Relaxed crystal structures

Cs2PdH4 (I4/mmm), relaxed in r2SCAN:
{"group": "I4/mmm", "cell": {"a": 6.356, "c": 8.602}, "sites": [["Cs", "4d", 0, 0.5, 0.25], ["Pd", "2a", 0, 0, 0], ["H", "8h", 0.1834, 0.1834, 0]]}

Cs2PdH2 (I4/mmm), relaxed in PBEsol:
{"group": "I4/mmm", "cell": {"a": 4.401, "c": 13.145}, "sites": [["Pd", "2a", 0, 0, 0], ["H", "4e", 0, 0, 0.128], ["Cs", "4e", 0, 0, 0.362]]}

Cs2PdCl2F3 (P4/mmm), relaxed in r2SCAN:
{"group": "P4/mmm", "cell": {"a": 6.878, "c": 9.124}, "sites": [["Cs", "4i", 0, 0.5, 0.227], ["Pd", "1a", 0, 0, 0], ["Pd", "1b", 0, 0, 0.5], ["F", "4j", 0.1997, 0.1997, 0], ["Cl", "4k", 0.2389, 0.2389, 0.5], ["F", "2g", 0, 0, 0.2161]]}

Cs2PdCl2F3 (I4/mmm), relaxed in r2SCAN:
{"group": "I4/mmm", "cell": {"a": 9.537, "c": 9.677}, "sites": [["Cs", "8f", 0.25, 0.25, 0.25], ["Pd", "2a", 0, 0, 0], ["Pd", "2b", 0, 0, 0.5], ["F", "8i", 0.2022, 0, 0], ["Cl", "8j", 0.2559, 0.5, 0], ["F", "4e", 0, 0, 0.2006]]}

Cs2PdCl4F (I4/mmm), relaxed in r2SCAN:
{"group": "I4/mmm", "cell": {"a": 10.143, "c": 9.891}, "sites": [["Cs", "8f", 0.25, 0.25, 0.25], ["Pd", "2a", 0, 0, 0], ["Pd", "2b", 0, 0, 0.5], ["Cl", "8i", 0.2296, 0, 0], ["Cl", "8j", 0.2704, 0.5, 0], ["F", "4e", 0, 0, 0.1981]]}

Cs2PdCl4F (I4/mmm), relaxed in PBEsol:
{"group": "I4/mmm", "cell": {"a": 10.01, "c": 9.73}, "sites": [["Cs", "8f", 0.25, 0.25, 0.25], ["Pd", "2a", 0, 0, 0], ["Pd", "2b", 0, 0, 0.5], ["Cl", "8i", 0.2309, 0, 0], ["Cl", "8j", 0.27, 0.5, 0], ["F", "4e", 0, 0, 0.202]]}

Cs2PdCl4F (Cmmm), relaxed in r2SCAN:
{"group": "Cmmm", "cell": {"a": 10.634, "b": 9.387, "c": 10.02}, "sites": [["Cs", "8m", 0.25, 0.25, 0.2356], ["Pd", "2a", 0, 0, 0], ["Pd", "2d", 0, 0, 0.5], ["F", "4g", 0.1848, 0, 0], ["Cl", "4i", 0, 0.2507, 0], ["Cl", "4h", 0.2205, 0, 0.5], ["Cl", "4j", 0, 0.2497, 0.5], ["Cl", "4k", 0, 0, 0.2486]]}

Cs2PdCl4F (Amm2), relaxed in r2SCAN:
{"group": "Amm2", "cell": {"a": 4.985, "b": 9.48, "c": 10.539}, "sites": [["Cs", "4e", 0.5, 0.2277, 0.245], ["Pd", "2a", 0, 0, -0.011], ["F", "2a", 0, 0, 0.1784], ["Cl", "2a", 0, 0, 0.7697], ["Cl", "4d", 0, 0.2475, -0.0069], ["Cl", "2b", 0.5, 0, -0.0128]]}
